Relaxed structures: Fm-3m NaCl(110) on R-3m KPrO2(10-14)

4 cells of NaCl(110) on 3 of KPrO2(10-14), with [1-10] along [20-2-1]; the film is strained by −1.5% and −4.5% in the plane and +3.0% along its normal. The learned potential PET-MAD placed the film on the substrate, for up to three pairs of terminations. DFT then relaxed up to 6 Å on each side of the interface, with the rest of the substrate held and the rest of the film rigid, and the same atoms of each slab alone.

The interface (40 Cl, 21 K, 40 Na, 42 O and 21 Pr atoms), relaxed in r2SCAN+rVV10:
164
Lattice="0 7.5 0 -10.9412 0 0 0 0 50.4" pbc="T T F"
K -10.937 4.317 6.753
K -7.289 4.317 6.753
K -3.642 4.317 6.753
Pr -7.297 0.465 6.931
Pr -3.65 0.465 6.931
Pr -0.003 0.465 6.931
O -9.12 6.493 6.864
O -5.473 6.493 6.864
O -1.826 6.493 6.864
O -9.119 2.133 7.119
O -5.472 2.133 7.119
O -1.825 2.133 7.119
O -7.293 0.746 9.281
O -3.646 0.746 9.281
O 0.001 0.746 9.281
Pr -9.121 2.377 9.488
Pr -5.474 2.377 9.488
Pr -1.827 2.377 9.488
K -9.115 6.088 9.544
K -5.468 6.088 9.544
K -1.821 6.088 9.544
O -7.295 3.954 9.73
O -3.647 3.954 9.73
O 0 3.954 9.73
O -9.118 2.56 11.983
O -5.471 2.56 11.983
O -1.824 2.56 11.983
K -7.294 0.406 12.172
K -3.647 0.406 12.172
K 0 0.406 12.172
Pr -7.294 4.156 12.172
Pr -3.647 4.156 12.172
Pr 0 4.156 12.172
O -9.118 5.753 12.361
O -5.471 5.753 12.361
O -1.824 5.753 12.361
O -7.294 4.333 14.597
O -3.647 4.333 14.597
O 0 4.333 14.597
K -9.118 2.18 14.786
K -5.471 2.18 14.786
K -1.824 2.18 14.786
Pr -9.118 5.93 14.786
Pr -5.471 5.93 14.786
Pr -1.824 5.93 14.786
O -7.294 0.026 14.975
O -3.647 0.026 14.975
O 0 0.026 14.975
O -9.118 6.107 17.21
O -5.471 6.107 17.21
O -1.824 6.107 17.21
Pr -7.294 0.203 17.399
Pr -3.647 0.203 17.399
Pr 0 0.203 17.399
K -7.294 3.953 17.399
K -3.647 3.953 17.399
K 0 3.953 17.399
O -9.118 1.8 17.588
O -5.471 1.8 17.588
O -1.824 1.8 17.588
O -7.282 0.37 19.83
O -0.011 0.37 19.83
K -9.117 5.701 19.842
O -3.647 0.35 19.856
Pr -9.117 1.944 19.966
Pr -5.454 1.921 20.112
Pr -1.839 1.921 20.112
K -5.451 5.731 20.089
K -1.843 5.731 20.088
O -7.236 3.567 20.188
O -0.057 3.568 20.187
O -3.647 3.566 20.459
O -9.117 2.131 22.258
O -9.117 5.287 22.301
O -5.559 2.117 22.536
O -1.733 2.117 22.536
Pr -10.862 3.791 22.48
Pr -7.373 3.791 22.482
K -10.754 7.469 22.661
K -7.479 7.469 22.662
Pr -3.646 3.787 22.809
K -3.646 0.024 22.974
O -5.566 5.239 22.985
O -1.727 5.239 22.985
Na -6.227 5.766 25.244
Na -1.063 5.766 25.243
Cl -9.114 2.378 25.311
Na -6.296 2.097 25.364
Na -0.993 2.096 25.362
Cl -3.645 2.22 25.437
Cl -9.114 6.088 25.353
Cl -3.645 5.942 25.62
Cl -6.379 0.271 27.314
Cl -0.909 0.271 27.312
Na -9.114 0.396 27.312
Cl -6.381 4.013 27.338
Cl -0.907 4.013 27.337
Na -9.114 4.173 27.32
Na -3.644 0.32 27.46
Na -3.644 4.058 27.47
Cl -9.114 2.211 29.385
Na -6.396 2.165 29.386
Cl -3.644 2.18 29.432
Na -0.891 2.165 29.385
Na -6.389 5.922 29.377
Na -0.898 5.922 29.377
Cl -9.114 5.965 29.398
Cl -3.643 5.935 29.454
Na -9.114 0.309 31.422
Cl -6.379 0.309 31.422
Na -3.644 0.309 31.422
Cl -0.908 0.309 31.422
Na -9.114 4.059 31.422
Cl -6.379 4.059 31.422
Na -3.644 4.059 31.422
Cl -0.908 4.059 31.422
Cl -9.114 2.184 33.445
Na -6.379 2.184 33.445
Cl -3.644 2.184 33.445
Na -0.908 2.184 33.445
Cl -9.114 5.934 33.445
Na -6.379 5.934 33.445
Cl -3.644 5.934 33.445
Na -0.908 5.934 33.445
Na -9.114 0.309 35.467
Cl -6.379 0.309 35.467
Na -3.644 0.309 35.467
Cl -0.908 0.309 35.467
Na -9.114 4.059 35.467
Cl -6.379 4.059 35.467
Na -3.644 4.059 35.467
Cl -0.908 4.059 35.467
Cl -9.114 2.184 37.489
Na -6.379 2.184 37.489
Cl -3.644 2.184 37.489
Na -0.908 2.184 37.489
Cl -9.114 5.934 37.489
Na -6.379 5.934 37.489
Cl -3.644 5.934 37.489
Na -0.908 5.934 37.489
Na -9.117 0.31 39.478
Cl -6.38 0.309 39.531
Na -3.647 0.31 39.478
Cl -0.909 0.309 39.531
Na -9.117 4.06 39.478
Cl -6.38 4.059 39.531
Na -3.647 4.06 39.478
Cl -0.909 4.059 39.531
Cl -9.113 2.184 41.498
Cl -3.642 2.184 41.498
Cl -9.113 5.934 41.498
Cl -3.642 5.934 41.498
Na -6.375 2.187 41.593
Na -0.905 2.187 41.593
Na -6.375 5.937 41.593
Na -0.905 5.937 41.593
Na -9.114 0.306 43.387
Na -3.643 0.306 43.387
Na -9.114 4.056 43.387
Na -3.643 4.056 43.387
Cl -6.377 0.31 43.594
Cl -0.906 0.31 43.594
Cl -6.377 4.06 43.594
Cl -0.906 4.06 43.594

The strained slab of Fm-3m NaCl(110) alone (40 Cl and 40 Na atoms), relaxed in r2SCAN+rVV10:
80
Lattice="0 7.5 0 -10.9412 0 0 0 0 32" pbc="T T F"
Cl -9.114 2.165 6.867
Cl -3.644 2.163 6.866
Cl -9.109 5.919 6.862
Cl -3.637 5.914 6.865
Na -6.382 2.166 7.065
Na -0.91 2.168 7.064
Na -6.374 5.917 7.064
Na -0.905 5.917 7.065
Na -9.11 0.292 8.854
Na -3.639 0.289 8.858
Na -9.111 4.044 8.856
Na -3.641 4.041 8.856
Cl -6.376 0.293 8.959
Cl -0.904 0.294 8.958
Cl -6.375 4.044 8.957
Cl -0.907 4.045 8.96
Cl -9.109 2.167 10.928
Cl -3.637 2.166 10.927
Cl -9.111 5.916 10.927
Cl -3.641 5.917 10.928
Na -6.371 2.17 10.977
Na -0.9 2.171 10.979
Na -6.376 5.92 10.976
Na -0.906 5.921 10.976
Na -9.109 0.293 12.966
Cl -6.373 0.293 12.966
Na -3.638 0.293 12.966
Cl -0.903 0.293 12.966
Na -9.109 4.043 12.966
Cl -6.373 4.043 12.966
Na -3.638 4.043 12.966
Cl -0.903 4.043 12.966
Cl -9.109 2.168 14.988
Na -6.373 2.168 14.988
Cl -3.638 2.168 14.988
Na -0.903 2.168 14.988
Cl -9.109 5.918 14.988
Na -6.373 5.918 14.988
Cl -3.638 5.918 14.988
Na -0.903 5.918 14.988
Na -9.109 0.293 17.01
Cl -6.373 0.293 17.01
Na -3.638 0.293 17.01
Cl -0.903 0.293 17.01
Na -9.109 4.043 17.01
Cl -6.373 4.043 17.01
Na -3.638 4.043 17.01
Cl -0.903 4.043 17.01
Cl -9.109 2.168 19.032
Na -6.373 2.168 19.032
Cl -3.638 2.168 19.032
Na -0.903 2.168 19.032
Cl -9.109 5.918 19.032
Na -6.373 5.918 19.032
Cl -3.638 5.918 19.032
Na -0.903 5.918 19.032
Na -9.112 0.294 21.022
Na -3.641 0.294 21.022
Na -9.112 4.044 21.022
Na -3.641 4.044 21.022
Cl -6.374 0.293 21.075
Cl -0.904 0.293 21.075
Cl -6.374 4.043 21.075
Cl -0.904 4.043 21.075
Cl -9.107 2.168 23.041
Cl -3.637 2.168 23.041
Cl -9.107 5.918 23.041
Cl -3.637 5.918 23.041
Na -6.37 2.171 23.137
Na -0.899 2.171 23.137
Na -6.37 5.921 23.137
Na -0.899 5.921 23.137
Na -9.109 0.29 24.931
Na -3.638 0.29 24.931
Na -9.109 4.04 24.931
Na -3.638 4.04 24.931
Cl -6.371 0.294 25.137
Cl -0.901 0.294 25.137
Cl -6.371 4.044 25.137
Cl -0.901 4.044 25.137
